Relaxed structures from a DFT study of SiHF adsorbed on Si-terminated C54-TiSi2(111)

They can include metastable forms and reference structures, such as a clean host or a free molecule. Learned potentials proposed many of the starting structures, and made any amorphous part.

A slab (FHSi49Ti24), relaxed in rev-vdW-DF2 with the first 30 atoms held:
75
Lattice="11.8869 0 0 -3.2621 11.4608 0 0 0 22.5" pbc="T T F"
Si 0.07 2.651 6
Si 6.014 2.651 6
Si 2.945 6.471 6
Si 8.889 6.471 6
Si -0.123 10.292 6
Si 5.82 10.292 6
Si 3.042 1.896 6.934
Si 8.986 1.896 6.934
Si -0.026 5.716 6.934
Si 5.917 5.716 6.934
Si 2.849 9.536 6.934
Si 8.792 9.536 6.934
Ti 5.072 0.384 7.256
Ti 11.016 0.384 7.256
Ti 2.004 4.204 7.256
Ti 7.947 4.204 7.256
Ti -1.065 8.024 7.256
Ti 4.879 8.024 7.256
Ti -0.968 3.448 8.19
Ti 4.975 3.448 8.19
Ti 1.907 7.269 8.19
Ti 7.85 7.269 8.19
Ti -1.162 11.089 8.19
Ti 4.782 11.089 8.19
Si 1.062 1.936 8.512
Si 7.005 1.936 8.512
Si 3.937 5.757 8.512
Si 9.88 5.757 8.512
Si 0.868 9.577 8.512
Si 6.812 9.577 8.512
Si 6.865 5.053 9.449
Si 3.994 1.208 9.458
Si 9.94 1.205 9.457
Si 0.934 5.035 9.451
Si -2.142 8.853 9.459
Si 3.794 8.854 9.452
Si 2.929 3.455 9.733
Si 8.854 3.458 9.734
Si -0.144 7.272 9.743
Si 5.787 7.281 9.715
Si 2.716 11.088 9.729
Si 8.674 11.095 9.731
Si -0.024 2.699 10.516
Si 5.892 2.705 10.538
Si 2.821 6.517 10.537
Si -0.248 10.337 10.541
Si 5.695 10.332 10.54
Si 8.783 6.518 10.592
Ti 1.995 1.182 11.137
Ti 7.929 1.174 11.098
Ti -1.051 4.989 11.116
Ti 4.868 5.008 11.132
Ti 1.798 8.819 11.13
Ti 7.734 8.831 11.123
Ti 10.881 0.437 11.898
Ti 4.927 0.456 11.9
Ti 1.861 4.283 11.883
Ti 7.824 4.275 11.938
Ti -1.214 8.085 11.9
Ti 4.729 8.09 11.885
Si 6.698 6.589 12.222
Si 9.716 2.686 12.31
Si 3.806 2.758 12.268
Si 0.71 6.562 12.3
Si -2.321 10.387 12.258
Si 3.616 10.397 12.257
Si 0.185 2.631 12.868
Si 6.14 2.632 12.896
Si 3.055 6.449 12.892
Si 0.014 10.246 12.901
Si 5.945 10.267 12.901
Si 9.014 6.451 13.003
Si 9.101 4.24 14.166
H 10.477 4.492 14.7
F 8.243 3.915 15.507

A slab (FHSi49Ti24), relaxed in rev-vdW-DF2 with the first 30 atoms held:
75
Lattice="11.8869 0 0 -3.2621 11.4608 0 0 0 22.5" pbc="T T F"
Si 0.07 2.651 6
Si 6.014 2.651 6
Si 2.945 6.471 6
Si 8.889 6.471 6
Si -0.123 10.292 6
Si 5.82 10.292 6
Si 3.042 1.896 6.934
Si 8.986 1.896 6.934
Si -0.026 5.716 6.934
Si 5.917 5.716 6.934
Si 2.849 9.536 6.934
Si 8.792 9.536 6.934
Ti 5.072 0.384 7.256
Ti 11.016 0.384 7.256
Ti 2.004 4.204 7.256
Ti 7.947 4.204 7.256
Ti -1.065 8.024 7.256
Ti 4.879 8.024 7.256
Ti -0.968 3.448 8.19
Ti 4.975 3.448 8.19
Ti 1.907 7.269 8.19
Ti 7.85 7.269 8.19
Ti -1.162 11.089 8.19
Ti 4.782 11.089 8.19
Si 1.062 1.936 8.512
Si 7.005 1.936 8.512
Si 3.937 5.757 8.512
Si 9.88 5.757 8.512
Si 0.868 9.577 8.512
Si 6.812 9.577 8.512
Si 6.853 5.054 9.433
Si 3.988 1.207 9.455
Si 9.944 1.208 9.458
Si 0.929 5.034 9.454
Si -2.143 8.851 9.46
Si 3.796 8.853 9.457
Si 8.857 3.447 9.713
Si 2.924 3.454 9.73
Si -0.15 7.275 9.733
Si 5.793 7.284 9.733
Si 2.721 11.097 9.732
Si 8.675 11.096 9.739
Si -0.029 2.706 10.53
Si 2.818 6.525 10.539
Si 8.77 6.51 10.542
Si -0.252 10.338 10.542
Si 5.705 10.333 10.541
Si 5.907 2.715 10.566
Ti 1.995 1.185 11.143
Ti 7.932 1.169 11.107
Ti -1.069 5 11.118
Ti 4.854 5.008 11.126
Ti 1.793 8.825 11.127
Ti 7.737 8.816 11.138
Ti 4.922 0.438 11.91
Ti 10.875 0.448 11.9
Ti 1.86 4.274 11.89
Ti 7.824 4.262 11.891
Ti -1.209 8.083 11.9
Ti 4.731 8.09 11.895
Si 9.739 2.735 12.232
Si 3.825 2.767 12.248
Si 6.666 6.561 12.246
Si 0.736 6.57 12.272
Si -2.329 10.385 12.265
Si 3.615 10.385 12.253
Si 6.141 2.515 12.926
Si 0.173 2.629 12.894
Si 3.074 6.432 12.897
Si 9.008 6.433 12.902
Si 0.006 10.241 12.905
Si 5.942 10.273 12.903
Si 7.804 3.823 14.318
F 8.607 2.715 15.198
H 7.106 4.597 15.402

A slab (FHSi49Ti24), relaxed in rev-vdW-DF2 with the first 30 atoms held:
75
Lattice="11.8869 0 0 -3.2621 11.4608 0 0 0 22.5" pbc="T T F"
Si 0.07 2.651 6
Si 6.014 2.651 6
Si 2.945 6.471 6
Si 8.889 6.471 6
Si -0.123 10.292 6
Si 5.82 10.292 6
Si 3.042 1.896 6.934
Si 8.986 1.896 6.934
Si -0.026 5.716 6.934
Si 5.917 5.716 6.934
Si 2.849 9.536 6.934
Si 8.792 9.536 6.934
Ti 5.072 0.384 7.256
Ti 11.016 0.384 7.256
Ti 2.004 4.204 7.256
Ti 7.947 4.204 7.256
Ti -1.065 8.024 7.256
Ti 4.879 8.024 7.256
Ti -0.968 3.448 8.19
Ti 4.975 3.448 8.19
Ti 1.907 7.269 8.19
Ti 7.85 7.269 8.19
Ti -1.162 11.089 8.19
Ti 4.782 11.089 8.19
Si 1.062 1.936 8.512
Si 7.005 1.936 8.512
Si 3.937 5.757 8.512
Si 9.88 5.757 8.512
Si 0.868 9.577 8.512
Si 6.812 9.577 8.512
Si 6.855 5.053 9.44
Si 3.983 1.204 9.454
Si 9.947 1.209 9.46
Si 0.927 5.037 9.454
Si -2.144 8.849 9.457
Si 3.799 8.852 9.457
Si 8.839 3.444 9.711
Si 2.925 3.46 9.73
Si -0.149 7.281 9.729
Si 5.791 7.287 9.734
Si 2.718 11.092 9.729
Si 8.676 11.095 9.737
Si -0.011 2.718 10.521
Si 5.894 2.703 10.545
Si 2.823 6.525 10.541
Si 8.767 6.512 10.533
Si -0.254 10.337 10.544
Si 5.704 10.334 10.542
Ti 1.99 1.184 11.144
Ti 7.927 1.173 11.1
Ti -1.072 5 11.124
Ti 4.869 5.003 11.146
Ti 1.798 8.829 11.125
Ti 7.739 8.818 11.138
Ti 4.918 0.448 11.899
Ti 10.884 0.45 11.898
Ti 1.855 4.286 11.884
Ti 7.811 4.272 11.903
Ti -1.209 8.09 11.895
Ti 4.729 8.096 11.899
Si 9.746 2.737 12.251
Si 3.803 2.769 12.26
Si 0.734 6.578 12.269
Si 6.671 6.568 12.259
Si -2.327 10.384 12.267
Si 3.613 10.399 12.254
Si 0.188 2.627 12.887
Si 6.103 2.583 12.897
Si 3.069 6.442 12.901
Si 9 6.459 12.891
Si 0.011 10.248 12.907
Si 5.942 10.281 12.902
Si 8.166 3.225 14.18
H 8.254 1.847 14.765
F 8.326 4.181 15.483

A slab (FHSi49Ti24), relaxed in rev-vdW-DF2 with the first 30 atoms held:
75
Lattice="11.8869 0 0 -3.2621 11.4608 0 0 0 22.5" pbc="T T F"
Si 0.07 2.651 6
Si 6.014 2.651 6
Si 2.945 6.471 6
Si 8.889 6.471 6
Si -0.123 10.292 6
Si 5.82 10.292 6
Si 3.042 1.896 6.934
Si 8.986 1.896 6.934
Si -0.026 5.716 6.934
Si 5.917 5.716 6.934
Si 2.849 9.536 6.934
Si 8.792 9.536 6.934
Ti 5.072 0.384 7.256
Ti 11.016 0.384 7.256
Ti 2.004 4.204 7.256
Ti 7.947 4.204 7.256
Ti -1.065 8.024 7.256
Ti 4.879 8.024 7.256
Ti -0.968 3.448 8.19
Ti 4.975 3.448 8.19
Ti 1.907 7.269 8.19
Ti 7.85 7.269 8.19
Ti -1.162 11.089 8.19
Ti 4.782 11.089 8.19
Si 1.062 1.936 8.512
Si 7.005 1.936 8.512
Si 3.937 5.757 8.512
Si 9.88 5.757 8.512
Si 0.868 9.577 8.512
Si 6.812 9.577 8.512
Si 3.991 1.208 9.453
Si 9.95 1.212 9.452
Si 0.924 5.037 9.456
Si 6.871 5.039 9.473
Si -2.133 8.845 9.458
Si 3.797 8.855 9.454
Si 2.898 3.458 9.697
Si -0.143 7.275 9.735
Si 5.793 7.28 9.725
Si 2.725 11.105 9.729
Si 8.671 11.086 9.73
Si 8.871 3.451 9.752
Si -0.053 2.702 10.541
Si 8.783 6.521 10.541
Si 5.702 10.341 10.538
Si 5.914 2.717 10.57
Si 2.835 6.521 10.572
Si -0.25 10.335 10.55
Ti 1.975 1.178 11.12
Ti 7.955 1.188 11.122
Ti -1.063 4.999 11.143
Ti 1.797 8.827 11.123
Ti 7.748 8.835 11.118
Ti 4.876 5.014 11.221
Ti 4.937 0.416 11.909
Ti 10.882 0.449 11.89
Ti 1.868 4.246 11.893
Ti 7.782 4.243 11.913
Ti -1.196 8.069 11.905
Ti 4.749 8.103 11.888
Si 3.892 2.706 12.076
Si 0.786 6.562 12.25
Si 6.741 6.615 12.193
Si 3.643 10.377 12.235
Si 9.754 2.742 12.291
Si -2.308 10.382 12.26
Si 0.204 2.607 12.902
Si 3.135 6.404 12.94
Si 9.042 6.399 12.908
Si 0.028 10.213 12.913
Si 5.98 10.247 12.901
Si 6.336 2.306 12.98
Si 5.364 4.447 13.748
H 4.442 3.842 14.771
F 6.279 5.36 14.768

A slab (FHSi49Ti24), relaxed in rev-vdW-DF2 with the first 30 atoms held:
75
Lattice="11.8869 0 0 -3.2621 11.4608 0 0 0 22.5" pbc="T T F"
Si 0.07 2.651 6
Si 6.014 2.651 6
Si 2.945 6.471 6
Si 8.889 6.471 6
Si -0.123 10.292 6
Si 5.82 10.292 6
Si 3.042 1.896 6.934
Si 8.986 1.896 6.934
Si -0.026 5.716 6.934
Si 5.917 5.716 6.934
Si 2.849 9.536 6.934
Si 8.792 9.536 6.934
Ti 5.072 0.384 7.256
Ti 11.016 0.384 7.256
Ti 2.004 4.204 7.256
Ti 7.947 4.204 7.256
Ti -1.065 8.024 7.256
Ti 4.879 8.024 7.256
Ti -0.968 3.448 8.19
Ti 4.975 3.448 8.19
Ti 1.907 7.269 8.19
Ti 7.85 7.269 8.19
Ti -1.162 11.089 8.19
Ti 4.782 11.089 8.19
Si 1.062 1.936 8.512
Si 7.005 1.936 8.512
Si 3.937 5.757 8.512
Si 9.88 5.757 8.512
Si 0.868 9.577 8.512
Si 6.812 9.577 8.512
Si 0.92 5.031 9.445
Si 3.992 1.234 9.455
Si 9.941 1.214 9.48
Si 6.871 5.039 9.462
Si -2.136 8.849 9.45
Si 3.803 8.847 9.452
Si 8.877 3.448 9.742
Si 2.915 3.46 9.725
Si -0.158 7.27 9.72
Si 5.799 7.277 9.726
Si 2.712 11.105 9.734
Si 8.675 11.088 9.728
Si -0.062 2.701 10.544
Si 2.816 6.508 10.538
Si 8.768 6.516 10.533
Si -0.249 10.345 10.546
Si 5.715 10.356 10.542
Si 5.93 2.684 10.585
Ti 1.975 1.178 11.11
Ti -1.073 5.014 11.115
Ti 4.856 5.01 11.138
Ti 1.779 8.806 11.086
Ti 7.751 8.818 11.111
Ti 7.979 1.193 11.265
Ti 10.896 0.445 11.895
Ti 4.928 0.456 11.948
Ti 1.828 4.279 11.878
Ti 7.826 4.305 11.867
Ti -1.206 8.094 11.887
Ti 4.747 8.054 11.891
Si 3.735 2.75 12.249
Si 3.587 10.271 12.221
Si 9.783 2.798 12.282
Si 0.744 6.584 12.257
Si 6.695 6.567 12.252
Si -2.319 10.383 12.262
Si 0.219 2.595 12.905
Si 3.07 6.43 12.9
Si 9.028 6.452 12.896
Si 0.022 10.238 12.91
Si 6.014 10.165 12.893
Si 5.975 2.916 12.993
H 8.147 1.195 13.207
Si 6.729 0.706 13.685
F 7.031 0.544 15.265
